Relaxed surfaces of Sc3O6Cu4Bi2 (P-3m1)

Miller indices refer to the conventional cell with roughly a = 3.2 Å, c = 24.1 Å. A slab's termination, or an adsorbate's site, needn't be the most stable one. Unless it was free, the lattice is the bulk crystal's, which may come from another functional.

A (0001) slab (2 Bi, 4 Cu, 6 O and 3 Sc atoms), relaxed in r2SCAN:
15
Lattice="3.2546 0 0 -1.6273 2.8186 0 0 0 36.0391" pbc="T T F"
Bi 1.627 0.94 7.459
Cu 0 0 9.479
O 0 0 11.371
Sc 0 1.879 12.377
O 1.627 0.94 13.38
Cu 1.627 0.94 15.198
O 1.627 0.94 17.018
Sc 0 0 18.02
O 0 1.879 19.021
Cu 0 1.879 20.841
O 0 1.879 22.66
Sc 1.627 0.94 23.662
O 0 0 24.669
Cu 0 0 26.561
Bi 0 1.879 28.58
